Relaxed structures from a DFT study of these cases:
- tetrakis(dimethylamido)hafnium adsorbed on a full inhibitor layer of trimethoxy(propyl)silane (bound by Si(nPr)(OMe)3 → SiC6H15O3* + ½ H2; 1.9 per nm²), less one molecule per cell, on bare Ru(0001)
- the reaction Hf(NMe2)4 → Hf(NMe2)3* + NMe2* (Hf(NMe2)4 = tetrakis(dimethylamido)hafnium) at a full inhibitor layer of trimethoxy(propyl)silane (bound by Si(nPr)(OMe)3 → SiC6H15O3* + ½ H2; 1.9 per nm²) on bare Ru(0001)
- the reaction Hf(NMe2)4 → C8H23HfN4* + H* (by C-H scission; Hf(NMe2)4 = tetrakis(dimethylamido)hafnium) at a full inhibitor layer of trimethoxy(propyl)silane (bound by Si(nPr)(OMe)3 → SiC6H15O3* + ½ H2; 1.9 per nm²), less one molecule per cell, on bare Ru(0001)
- the reaction [C6H15O3Si]* + Hf(NMe2)4 → NMe2* + [C6H15O3Si]Hf(NMe2)3* (Hf(NMe2)4 = tetrakis(dimethylamido)hafnium) at a full inhibitor layer of trimethoxy(propyl)silane (bound by Si(nPr)(OMe)3 → SiC6H15O3* + ½ H2; 1.9 per nm²) on bare Ru(0001)
- the reaction Hf(NMe2)4 → C8H23HfN4* + H* (by C-H scission; Hf(NMe2)4 = tetrakis(dimethylamido)hafnium) at a full inhibitor layer of trimethoxy(propyl)silane (bound by Si(nPr)(OMe)3 → SiC6H15O3* + ½ H2; 1.9 per nm²) on bare Ru(0001)
- tetrakis(dimethylamido)hafnium adsorbed on a full inhibitor layer of trimethoxy(propyl)silane (bound by Si(nPr)(OMe)3 → SiC6H15O3* + ½ H2; 1.9 per nm²) on bare Ru(0001)

They can include metastable forms and reference structures, such as a clean host or a free molecule. Learned potentials proposed many of the starting structures, and made any amorphous part.

A slab (C12H30O6Ru100Si2), relaxed in r2SCAN+rVV10 with the first 50 atoms held:
150
Lattice="13.485 0 0 -6.7425 11.6784 0 0 0 27.5" pbc="T T F"
Ru 0 1.557 6
Ru 2.697 1.557 6
Ru 5.394 1.557 6
Ru 8.091 1.557 6
Ru 10.788 1.557 6
Ru -1.349 3.893 6
Ru 1.348 3.893 6
Ru 4.045 3.893 6
Ru 6.742 3.893 6
Ru 9.439 3.893 6
Ru -2.697 6.229 6
Ru 0 6.229 6
Ru 2.697 6.229 6
Ru 5.394 6.229 6
Ru 8.091 6.229 6
Ru -4.046 8.564 6
Ru -1.349 8.564 6
Ru 1.348 8.564 6
Ru 4.045 8.564 6
Ru 6.742 8.564 6
Ru -5.394 10.9 6
Ru -2.697 10.9 6
Ru 0 10.9 6
Ru 2.697 10.9 6
Ru 5.394 10.9 6
Ru 1.348 0.779 8.126
Ru 4.045 0.779 8.126
Ru 6.742 0.779 8.126
Ru 9.439 0.779 8.126
Ru 12.136 0.779 8.126
Ru 0 3.114 8.126
Ru 2.697 3.114 8.126
Ru 5.394 3.114 8.126
Ru 8.091 3.114 8.126
Ru 10.788 3.114 8.126
Ru -1.349 5.45 8.126
Ru 1.348 5.45 8.126
Ru 4.045 5.45 8.126
Ru 6.742 5.45 8.126
Ru 9.439 5.45 8.126
Ru -2.697 7.786 8.126
Ru 0 7.786 8.126
Ru 2.697 7.786 8.126
Ru 5.394 7.786 8.126
Ru 8.091 7.786 8.126
Ru -4.046 10.121 8.126
Ru -1.349 10.121 8.126
Ru 1.348 10.121 8.126
Ru 4.045 10.121 8.126
Ru 6.742 10.121 8.126
Ru 5.399 1.554 10.245
Ru 6.741 3.895 10.247
Ru 9.442 3.896 10.249
Ru -2.694 6.225 10.244
Ru -1.349 8.57 10.246
Ru 4.044 8.566 10.25
Ru 6.746 8.563 10.247
Ru -2.697 10.899 10.243
Ru 5.391 10.901 10.25
Ru -0.002 1.553 10.257
Ru 2.693 1.56 10.251
Ru 8.088 1.553 10.259
Ru 10.788 1.557 10.254
Ru -1.346 3.893 10.252
Ru 1.347 3.894 10.266
Ru 4.042 3.895 10.259
Ru -0.002 6.227 10.254
Ru 2.699 6.231 10.262
Ru 5.394 6.226 10.251
Ru 8.087 6.231 10.255
Ru -4.052 8.566 10.262
Ru 1.349 8.563 10.258
Ru -5.393 10.898 10.254
Ru 0.002 10.907 10.252
Ru 2.694 10.901 10.267
Ru 1.357 0.747 12.298
Ru 12.147 0.749 12.285
Ru 4.008 0.781 12.29
Ru 6.708 0.806 12.348
Ru 9.466 0.793 12.346
Ru -0.005 3.086 12.339
Ru 2.722 3.094 12.285
Ru 5.368 3.129 12.311
Ru 10.768 3.119 12.276
Ru 8.107 3.152 12.291
Ru -1.382 5.468 12.342
Ru 1.375 5.465 12.347
Ru 4.072 5.464 12.3
Ru 6.741 5.461 12.306
Ru 9.408 5.455 12.29
Ru -2.718 7.805 12.307
Ru -0.001 7.802 12.274
Ru 2.728 7.788 12.286
Ru 5.397 7.787 12.305
Ru 8.075 7.785 12.304
Ru -4.044 10.13 12.307
Ru -1.378 10.114 12.28
Ru 1.342 10.094 12.34
Ru 4.085 10.101 12.292
Ru 6.735 10.121 12.307
H 5.471 2.841 14.418
H -2.54 7.572 14.376
C 6.458 0.878 14.508
C -1.578 5.617 14.499
O 9.39 0.743 14.588
O -0.084 3.148 14.597
H 8.043 3.202 14.623
O 1.292 5.495 14.638
O 1.233 10.148 14.594
H 5.621 0.187 14.69
H -0.807 7.636 14.736
H -2.484 5.051 14.762
H 1.747 8.188 14.859
H 0.345 1.175 14.967
H 1.751 2.252 15.031
H 3.189 6.19 14.985
C -1.722 7.064 14.96
Si 7.966 0.064 15.104
H 11.373 0.818 15.111
C 6.136 2.251 15.105
H 10.522 2.382 15.109
Si -0.114 4.743 15.114
C 0.694 2.157 15.297
H 2.986 4.453 15.268
C 1.964 9.15 15.33
H 3.039 9.341 15.273
C 10.438 1.322 15.371
C 2.517 5.432 15.394
C 7.333 3.114 15.466
H 7.033 4.133 15.72
H 5.497 2.134 15.993
H 7.89 2.69 16.308
H 10.215 1.202 16.431
H 0.563 2.272 16.373
H 2.303 5.624 16.446
C -2.109 7.275 16.423
H 1.634 9.145 16.371
H -2.277 8.336 16.625
O 8.18 0.015 16.738
H -3.033 6.74 16.656
O 0.064 4.665 16.752
H -1.323 6.916 17.09
H -1.963 4.427 17.202
H -0.127 10.451 17.351
H 6.343 0.511 17.581
C -0.97 4.187 17.597
C 0.356 11.399 17.61
H -0.899 3.102 17.724
H -0.864 4.658 18.575
H 0.75 11.323 18.624

A slab (C12H30O6Ru100Si2), relaxed in r2SCAN+rVV10 with the first 50 atoms held:
150
Lattice="13.485 0 0 -6.7425 11.6784 0 0 0 27.5" pbc="T T F"
Ru 0 1.557 6
Ru 2.697 1.557 6
Ru 5.394 1.557 6
Ru 8.091 1.557 6
Ru 10.788 1.557 6
Ru -1.349 3.893 6
Ru 1.348 3.893 6
Ru 4.045 3.893 6
Ru 6.742 3.893 6
Ru 9.439 3.893 6
Ru -2.697 6.229 6
Ru 0 6.229 6
Ru 2.697 6.229 6
Ru 5.394 6.229 6
Ru 8.091 6.229 6
Ru -4.046 8.564 6
Ru -1.349 8.564 6
Ru 1.348 8.564 6
Ru 4.045 8.564 6
Ru 6.742 8.564 6
Ru -5.394 10.9 6
Ru -2.697 10.9 6
Ru 0 10.9 6
Ru 2.697 10.9 6
Ru 5.394 10.9 6
Ru 1.348 0.779 8.126
Ru 4.045 0.779 8.126
Ru 6.742 0.779 8.126
Ru 9.439 0.779 8.126
Ru 12.136 0.779 8.126
Ru 0 3.114 8.126
Ru 2.697 3.114 8.126
Ru 5.394 3.114 8.126
Ru 8.091 3.114 8.126
Ru 10.788 3.114 8.126
Ru -1.349 5.45 8.126
Ru 1.348 5.45 8.126
Ru 4.045 5.45 8.126
Ru 6.742 5.45 8.126
Ru 9.439 5.45 8.126
Ru -2.697 7.786 8.126
Ru 0 7.786 8.126
Ru 2.697 7.786 8.126
Ru 5.394 7.786 8.126
Ru 8.091 7.786 8.126
Ru -4.046 10.121 8.126
Ru -1.349 10.121 8.126
Ru 1.348 10.121 8.126
Ru 4.045 10.121 8.126
Ru 6.742 10.121 8.126
Ru 5.398 1.554 10.244
Ru 6.744 3.897 10.245
Ru -2.694 6.225 10.244
Ru 5.394 6.227 10.248
Ru -1.35 8.569 10.245
Ru 4.044 8.566 10.25
Ru 6.746 8.563 10.247
Ru -2.697 10.899 10.243
Ru 0.002 10.904 10.249
Ru -0.003 1.553 10.258
Ru 2.694 1.56 10.251
Ru 8.088 1.554 10.251
Ru 10.788 1.557 10.257
Ru -1.346 3.893 10.251
Ru 1.347 3.894 10.267
Ru 4.042 3.896 10.26
Ru 9.44 3.894 10.251
Ru -0.002 6.226 10.255
Ru 2.699 6.231 10.263
Ru 8.086 6.232 10.257
Ru -4.052 8.565 10.264
Ru 1.35 8.563 10.261
Ru -5.393 10.898 10.254
Ru 2.694 10.902 10.269
Ru 5.391 10.902 10.251
Ru 1.356 0.749 12.299
Ru 12.144 0.748 12.287
Ru 4.007 0.78 12.29
Ru 6.704 0.797 12.338
Ru 9.46 0.801 12.349
Ru -0.004 3.088 12.34
Ru 2.719 3.092 12.285
Ru 5.373 3.13 12.312
Ru 10.766 3.122 12.278
Ru 8.113 3.155 12.282
Ru 9.407 5.449 12.294
Ru -1.381 5.468 12.343
Ru 1.38 5.463 12.348
Ru 4.074 5.467 12.298
Ru 6.748 5.46 12.307
Ru -2.718 7.806 12.306
Ru -0.001 7.803 12.276
Ru 2.73 7.789 12.286
Ru 5.396 7.789 12.305
Ru 8.076 7.787 12.305
Ru -4.044 10.131 12.307
Ru -1.382 10.116 12.279
Ru 1.344 10.1 12.341
Ru 4.085 10.102 12.293
Ru 6.735 10.121 12.307
H 5.491 2.878 14.33
H -2.472 7.612 14.378
C 6.451 0.914 14.489
C -1.534 5.648 14.501
O 9.327 0.832 14.61
O -0.086 3.153 14.599
O 1.324 5.483 14.64
H -0.713 7.659 14.619
O 1.237 10.162 14.598
H 5.561 0.311 14.725
H -2.451 5.117 14.795
H 7.175 2.931 14.868
C -1.625 7.111 14.922
H 1.766 8.208 14.899
H 0.228 1.164 14.993
H 1.698 2.156 15.02
C 6.252 2.345 14.974
H 3.227 6.154 15.004
Si 7.936 0.079 15.111
H 10.824 2.151 15.078
Si -0.089 4.746 15.117
H 3.091 9.368 15.147
H 11.261 0.431 15.22
H 3.021 4.404 15.196
C 0.641 2.127 15.304
C 2.024 9.188 15.308
C 10.473 1.167 15.404
C 2.556 5.378 15.379
H 0.536 2.267 16.38
C 5.696 2.493 16.389
H 2.354 5.514 16.442
C -1.895 7.393 16.4
H 1.789 9.226 16.373
H 10.196 1.182 16.458
H 4.763 1.932 16.494
H 5.494 3.542 16.618
H -2.005 8.467 16.569
O 8.133 0.026 16.746
H -2.821 6.907 16.719
O 0.092 4.654 16.754
H -1.076 7.025 17.023
H 6.408 2.116 17.125
H -0.61 11.254 17.165
H -1.199 3.133 17.367
H -1.856 4.777 17.484
C -0.949 4.176 17.592
C 0.385 11.213 17.62
H 0.597 10.177 17.901
H 7.121 0.144 18.524
H -0.607 4.235 18.626

A slab (C20H54HfN4O6Ru100Si2), relaxed in r2SCAN+rVV10 with the first 50 atoms held:
187
Lattice="13.485 0 0 -6.7425 11.6784 0 0 0 27.5" pbc="T T F"
Ru 0 1.557 6
Ru 2.697 1.557 6
Ru 5.394 1.557 6
Ru 8.091 1.557 6
Ru 10.788 1.557 6
Ru -1.349 3.893 6
Ru 1.348 3.893 6
Ru 4.045 3.893 6
Ru 6.742 3.893 6
Ru 9.439 3.893 6
Ru -2.697 6.229 6
Ru 0 6.229 6
Ru 2.697 6.229 6
Ru 5.394 6.229 6
Ru 8.091 6.229 6
Ru -4.046 8.564 6
Ru -1.349 8.564 6
Ru 1.348 8.564 6
Ru 4.045 8.564 6
Ru 6.742 8.564 6
Ru -5.394 10.9 6
Ru -2.697 10.9 6
Ru 0 10.9 6
Ru 2.697 10.9 6
Ru 5.394 10.9 6
Ru 1.348 0.779 8.126
Ru 4.045 0.779 8.126
Ru 6.742 0.779 8.126
Ru 9.439 0.779 8.126
Ru 12.136 0.779 8.126
Ru 0 3.114 8.126
Ru 2.697 3.114 8.126
Ru 5.394 3.114 8.126
Ru 8.091 3.114 8.126
Ru 10.788 3.114 8.126
Ru -1.349 5.45 8.126
Ru 1.348 5.45 8.126
Ru 4.045 5.45 8.126
Ru 6.742 5.45 8.126
Ru 9.439 5.45 8.126
Ru -2.697 7.786 8.126
Ru 0 7.786 8.126
Ru 2.697 7.786 8.126
Ru 5.394 7.786 8.126
Ru 8.091 7.786 8.126
Ru -4.046 10.121 8.126
Ru -1.349 10.121 8.126
Ru 1.348 10.121 8.126
Ru 4.045 10.121 8.126
Ru 6.742 10.121 8.126
Ru 0.004 1.555 10.235
Ru 2.694 1.553 10.243
Ru 5.397 1.55 10.243
Ru 8.084 1.561 10.247
Ru 4.042 3.892 10.245
Ru 9.439 3.896 10.25
Ru -2.691 6.226 10.247
Ru 2.696 6.23 10.249
Ru 8.089 6.239 10.25
Ru 4.039 8.57 10.229
Ru -2.701 10.891 10.241
Ru 5.403 10.906 10.238
Ru 10.788 1.553 10.264
Ru -1.344 3.897 10.253
Ru 1.346 3.897 10.253
Ru 6.74 3.886 10.254
Ru -0.001 6.221 10.262
Ru 5.395 6.227 10.25
Ru -4.065 8.56 10.269
Ru -1.352 8.563 10.25
Ru 1.342 8.571 10.257
Ru 6.754 8.568 10.263
Ru -5.396 10.883 10.267
Ru -0.001 10.908 10.257
Ru 2.677 10.911 10.258
Ru 1.371 0.759 12.283
Ru 4.003 0.762 12.272
Ru 12.166 0.822 12.284
Ru 0.014 3.084 12.332
Ru 2.725 3.091 12.264
Ru 5.358 3.112 12.299
Ru 8.104 3.13 12.276
Ru 10.781 3.129 12.28
Ru 6.724 5.411 12.291
Ru 9.444 5.416 12.287
Ru 1.406 5.467 12.338
Ru 4.056 5.451 12.275
Ru -2.701 7.812 12.286
Ru -0.002 7.8 12.283
Ru 2.694 7.781 12.266
Ru 5.328 7.766 12.274
Ru -4.056 10.109 12.324
Ru -1.369 10.1 12.277
Ru 1.325 10.1 12.347
Ru 4.085 10.058 12.322
Ru 6.706 0.815 12.361
Ru 9.419 0.858 12.361
Ru -1.346 5.463 12.379
Ru 8.092 7.711 12.476
Ru 6.748 10.16 12.455
H 4.068 11.633 13.174
C 4.709 9.558 14.283
H 5.174 2.646 14.45
H 9.161 5.348 14.45
H 6.679 5.371 14.378
C 6.389 0.82 14.528
H -1.953 7.678 14.534
H 4.764 8.471 14.476
H 12.314 0.586 14.616
O 0.207 3.081 14.626
C -1.286 5.601 14.558
N 7.946 7.089 14.597
N 5.99 10.172 14.554
O 1.407 10.294 14.622
H -1.044 11.651 14.62
O 9.318 0.999 14.693
H 1.32 1.345 14.694
O 1.526 5.446 14.657
H 5.831 6.906 14.728
H -0.245 7.483 14.714
H -2.642 9.959 14.771
H 2.267 2.816 14.926
H -2.203 5.116 14.914
C 6.742 6.346 14.933
H -3.494 6.858 14.948
H 1.917 8.344 14.926
H 3.926 9.956 14.936
H 10.993 2.141 14.96
H 3.493 4.866 14.951
C 9.073 6.297 15.043
H 7.453 3.403 15.117
Si 0.147 4.674 15.146
C -1.202 7.05 15.052
Hf 7.766 9.175 15.065
Si 7.957 0.182 15.168
C 5.772 2.056 15.188
C 1.312 2.331 15.166
H 3.133 6.574 15.268
C 5.892 11.433 15.271
H -2.908 11.627 15.279
C 10.017 2.003 15.432
H 9.479 2.953 15.392
C 2.756 5.555 15.383
C 1.587 9.197 15.524
C -2.948 10.579 15.624
H 0.122 0.031 15.681
H 5.013 1.742 15.921
C 6.745 3.01 15.858
H 6.747 6.062 15.994
H 0.64 8.952 16.007
H 8.944 5.972 16.087
N -4.264 10.232 16.088
H 5.174 11.348 16.097
H 1.201 2.237 16.249
H 6.217 3.861 16.294
H 2.331 9.438 16.285
H 2.584 5.328 16.436
H -2.194 10.467 16.423
H 10.132 1.679 16.468
C -1.361 7.273 16.559
H 7.314 2.523 16.654
H 4.832 9.189 16.702
O 8.165 0.122 16.802
O 0.351 4.555 16.781
H -1.442 8.338 16.791
H -2.273 6.791 16.923
N 6.855 8.655 16.869
H -0.52 6.857 17.118
H 2.319 0.375 17.158
H -0.763 2.862 17.28
C -4.534 10.966 17.31
H 6.192 0.358 17.437
C 5.504 8.65 17.366
H -1.593 4.417 17.516
H 5.106 7.623 17.48
H 8.759 7.996 17.497
C -0.625 3.908 17.582
H -5.541 10.768 17.676
C 0.387 11.559 17.738
C 7.716 7.988 17.826
H 0.207 10.485 17.855
H 7.418 6.938 17.996
H -3.82 10.69 18.103
H 5.439 9.116 18.363
H -0.288 3.93 18.618
H 7.437 0.287 18.703
H 7.684 8.484 18.81

A slab (C20H54HfN4O6Ru100Si2), relaxed in r2SCAN+rVV10 with the first 50 atoms held:
187
Lattice="13.485 0 0 -6.7425 11.6784 0 0 0 27.5" pbc="T T F"
Ru 0 1.557 6
Ru 2.697 1.557 6
Ru 5.394 1.557 6
Ru 8.091 1.557 6
Ru 10.788 1.557 6
Ru -1.349 3.893 6
Ru 1.348 3.893 6
Ru 4.045 3.893 6
Ru 6.742 3.893 6
Ru 9.439 3.893 6
Ru -2.697 6.229 6
Ru 0 6.229 6
Ru 2.697 6.229 6
Ru 5.394 6.229 6
Ru 8.091 6.229 6
Ru -4.046 8.564 6
Ru -1.349 8.564 6
Ru 1.348 8.564 6
Ru 4.045 8.564 6
Ru 6.742 8.564 6
Ru -5.394 10.9 6
Ru -2.697 10.9 6
Ru 0 10.9 6
Ru 2.697 10.9 6
Ru 5.394 10.9 6
Ru 1.348 0.779 8.126
Ru 4.045 0.779 8.126
Ru 6.742 0.779 8.126
Ru 9.439 0.779 8.126
Ru 12.136 0.779 8.126
Ru 0 3.114 8.126
Ru 2.697 3.114 8.126
Ru 5.394 3.114 8.126
Ru 8.091 3.114 8.126
Ru 10.788 3.114 8.126
Ru -1.349 5.45 8.126
Ru 1.348 5.45 8.126
Ru 4.045 5.45 8.126
Ru 6.742 5.45 8.126
Ru 9.439 5.45 8.126
Ru -2.697 7.786 8.126
Ru 0 7.786 8.126
Ru 2.697 7.786 8.126
Ru 5.394 7.786 8.126
Ru 8.091 7.786 8.126
Ru -4.046 10.121 8.126
Ru -1.349 10.121 8.126
Ru 1.348 10.121 8.126
Ru 4.045 10.121 8.126
Ru 6.742 10.121 8.126
Ru 5.402 1.549 10.245
Ru 2.695 1.552 10.247
Ru -1.334 3.895 10.247
Ru 4.044 3.889 10.248
Ru 6.738 3.892 10.238
Ru -2.691 6.225 10.247
Ru 5.396 6.224 10.245
Ru -1.352 8.564 10.248
Ru 4.041 8.574 10.237
Ru -2.699 10.891 10.243
Ru 2.68 10.901 10.243
Ru 5.398 10.902 10.234
Ru 0.004 1.559 10.252
Ru 8.087 1.555 10.252
Ru 10.785 1.554 10.271
Ru 1.346 3.896 10.259
Ru 9.443 3.897 10.263
Ru 0 6.22 10.259
Ru 2.698 6.228 10.251
Ru 8.091 6.24 10.25
Ru -4.065 8.561 10.273
Ru 1.341 8.567 10.255
Ru 6.755 8.57 10.26
Ru -5.396 10.884 10.265
Ru -0.006 10.905 10.252
Ru 1.384 0.761 12.283
Ru 4.01 0.764 12.277
Ru 9.454 0.787 12.319
Ru 12.135 0.798 12.284
Ru 0.029 3.086 12.34
Ru 2.73 3.093 12.27
Ru 5.369 3.109 12.302
Ru 8.109 3.13 12.289
Ru 10.794 3.119 12.301
Ru 6.727 5.42 12.284
Ru 9.444 5.439 12.288
Ru 1.404 5.473 12.338
Ru 4.055 5.453 12.272
Ru -2.701 7.812 12.287
Ru -0.007 7.797 12.28
Ru 2.71 7.781 12.265
Ru 5.337 7.762 12.264
Ru -4.058 10.11 12.325
Ru -1.376 10.106 12.276
Ru 1.331 10.114 12.338
Ru 4.064 10.091 12.296
Ru 6.715 0.798 12.358
Ru -1.35 5.463 12.371
Ru 6.718 10.175 12.448
Ru 8.079 7.722 12.48
H 9.449 2.419 13.349
H 5.518 2.918 14.34
C 4.613 9.795 14.31
H 12.019 0.709 14.444
H 6.657 5.374 14.367
C 6.46 0.947 14.509
H 9.112 5.402 14.481
C -1.315 5.619 14.548
H -2.022 7.684 14.494
N 5.94 10.343 14.509
O 0.262 3.122 14.639
N 7.875 7.125 14.621
H 4.579 8.741 14.621
O 1.245 10.2 14.623
H 5.552 0.367 14.715
H 1.521 1.479 14.714
O 1.503 5.517 14.654
H 5.759 6.898 14.676
H -0.306 7.528 14.657
H 1.751 8.231 14.778
H -2.719 10.068 14.789
H 2.346 3.019 14.887
H 7.176 2.955 14.936
H -2.227 5.131 14.909
C 6.676 6.357 14.919
H 3.869 10.362 14.878
C 6.248 2.372 15.008
H 3.451 4.912 15.034
H -3.567 6.914 15.005
C -1.25 7.079 15.013
Hf 7.663 9.238 15.048
Si 0.135 4.718 15.142
C 9.005 6.342 15.079
C 5.859 11.674 15.083
H 0.106 0.408 15.246
C 1.436 2.47 15.166
H 3.135 6.646 15.182
Si 7.805 0.031 15.315
H 3.721 0.055 15.276
O 9.32 0.686 15.256
H 9.899 2.664 15.344
C 2.726 5.655 15.386
C 1.602 9.082 15.447
C -3.058 10.687 15.628
C 9.688 1.828 16.02
H 6.645 6.074 15.981
H 2.526 9.274 15.996
H 5.318 11.638 16.038
H 8.863 6.007 16.119
H 0.795 8.867 16.149
N -4.389 10.329 16.052
H 1.363 2.396 16.253
H 4.668 1.992 16.442
C 5.638 2.497 16.405
H 2.532 5.528 16.453
C -1.39 7.339 16.515
H -2.328 10.595 16.451
H 10.592 1.599 16.59
H 8.898 2.124 16.718
H 5.486 3.547 16.674
H -1.455 8.41 16.72
H 4.752 9.584 16.728
O 0.336 4.626 16.78
N 6.683 8.771 16.823
H -2.301 6.873 16.903
O 0.724 11.461 16.909
H 2.196 0.454 17.148
H -0.547 6.926 17.073
H 6.276 2.029 17.157
C -4.69 11.048 17.279
H -0.647 2.881 17.351
H 8.531 7.931 17.404
C 5.377 8.985 17.388
H -1.62 4.367 17.452
C -0.614 3.952 17.587
H 4.843 8.035 17.579
H -5.718 10.874 17.598
H 2.686 11.206 17.59
C 7.51 8.056 17.776
C 1.647 11.136 17.932
H 7.109 7.056 18.014
H -4.016 10.742 18.094
H 1.469 10.117 18.287
H 5.438 9.504 18.361
H -0.324 4.072 18.631
H 7.584 8.602 18.731
H 8.252 0.147 18.769

A slab (C12H30O6Ru100Si2), relaxed in r2SCAN+rVV10 with the first 50 atoms held:
150
Lattice="13.485 0 0 -6.7425 11.6784 0 0 0 27.5" pbc="T T F"
Ru 0 1.557 6
Ru 2.697 1.557 6
Ru 5.394 1.557 6
Ru 8.091 1.557 6
Ru 10.788 1.557 6
Ru -1.349 3.893 6
Ru 1.348 3.893 6
Ru 4.045 3.893 6
Ru 6.742 3.893 6
Ru 9.439 3.893 6
Ru -2.697 6.229 6
Ru 0 6.229 6
Ru 2.697 6.229 6
Ru 5.394 6.229 6
Ru 8.091 6.229 6
Ru -4.046 8.564 6
Ru -1.349 8.564 6
Ru 1.348 8.564 6
Ru 4.045 8.564 6
Ru 6.742 8.564 6
Ru -5.394 10.9 6
Ru -2.697 10.9 6
Ru 0 10.9 6
Ru 2.697 10.9 6
Ru 5.394 10.9 6
Ru 1.348 0.779 8.126
Ru 4.045 0.779 8.126
Ru 6.742 0.779 8.126
Ru 9.439 0.779 8.126
Ru 12.136 0.779 8.126
Ru 0 3.114 8.126
Ru 2.697 3.114 8.126
Ru 5.394 3.114 8.126
Ru 8.091 3.114 8.126
Ru 10.788 3.114 8.126
Ru -1.349 5.45 8.126
Ru 1.348 5.45 8.126
Ru 4.045 5.45 8.126
Ru 6.742 5.45 8.126
Ru 9.439 5.45 8.126
Ru -2.697 7.786 8.126
Ru 0 7.786 8.126
Ru 2.697 7.786 8.126
Ru 5.394 7.786 8.126
Ru 8.091 7.786 8.126
Ru -4.046 10.121 8.126
Ru -1.349 10.121 8.126
Ru 1.348 10.121 8.126
Ru 4.045 10.121 8.126
Ru 6.742 10.121 8.126
Ru 5.399 1.554 10.247
Ru 6.742 3.895 10.245
Ru 9.438 3.896 10.249
Ru -2.694 6.225 10.242
Ru 5.392 6.228 10.249
Ru -1.35 8.57 10.247
Ru 6.746 8.562 10.248
Ru -2.697 10.9 10.244
Ru -0.003 1.554 10.257
Ru 2.694 1.56 10.252
Ru 8.087 1.553 10.251
Ru 10.789 1.555 10.256
Ru -1.346 3.894 10.253
Ru 1.347 3.893 10.267
Ru 4.042 3.896 10.261
Ru -0.002 6.227 10.252
Ru 2.699 6.23 10.263
Ru 8.087 6.232 10.257
Ru -4.052 8.566 10.263
Ru 1.35 8.563 10.258
Ru 4.044 8.566 10.251
Ru -5.392 10.898 10.255
Ru 0.002 10.905 10.252
Ru 2.695 10.901 10.265
Ru 5.392 10.902 10.25
Ru 1.355 0.747 12.299
Ru 12.148 0.747 12.287
Ru 4.007 0.78 12.292
Ru 6.706 0.802 12.348
Ru 9.461 0.797 12.343
Ru -0.005 3.087 12.339
Ru 2.719 3.094 12.286
Ru 5.374 3.13 12.315
Ru 10.767 3.117 12.275
Ru 8.103 3.158 12.278
Ru 9.403 5.449 12.291
Ru -1.383 5.469 12.34
Ru 1.374 5.467 12.349
Ru 4.071 5.466 12.3
Ru 6.746 5.458 12.307
Ru -2.715 7.803 12.31
Ru 0 7.805 12.273
Ru 2.73 7.789 12.286
Ru 5.395 7.788 12.307
Ru 8.074 7.786 12.304
Ru -4.044 10.131 12.307
Ru -1.377 10.115 12.282
Ru 1.347 10.1 12.339
Ru 4.084 10.103 12.294
Ru 6.736 10.121 12.307
H 5.483 2.878 14.358
H -2.592 7.547 14.36
C 6.454 0.912 14.507
C -1.593 5.612 14.495
O 9.378 0.797 14.598
O -0.084 3.154 14.599
O 1.278 5.508 14.643
O 1.264 10.199 14.578
H 5.589 0.274 14.743
H -0.86 7.645 14.724
H 10.013 2.752 14.808
H -2.492 5.035 14.76
C -1.764 7.058 14.948
H 1.438 8.184 14.874
H 0.329 1.183 15.005
H 1.752 2.241 14.984
C 6.203 2.322 15.027
H 7.119 2.928 15.002
H 3.152 6.251 15.017
Si 7.949 0.098 15.122
Si -0.125 4.749 15.113
H 11.187 1.495 15.279
C 10.134 1.783 15.309
C 0.705 2.167 15.295
H 3 4.5 15.251
C 2.502 5.462 15.402
C 1.754 9.105 15.367
H 2.846 9.125 15.407
H 9.783 1.862 16.34
H 4.592 1.858 16.391
H 0.622 2.314 16.373
C 5.555 2.375 16.409
C -2.159 7.275 16.408
H 1.324 9.156 16.369
H 2.278 5.616 16.458
H -3.081 6.737 16.64
H -2.331 8.336 16.604
H 5.386 3.407 16.724
O 8.05 0.063 16.759
O 0.045 4.667 16.753
H 3.304 11.136 16.974
H 6.188 1.88 17.148
H -1.372 6.924 17.08
H -1.094 3.059 17.434
H -1.947 4.616 17.37
C -0.984 4.14 17.577
C 2.414 11.367 17.566
H 9.395 0.509 18.248
H 2.153 10.49 18.161
H -0.716 4.327 18.617
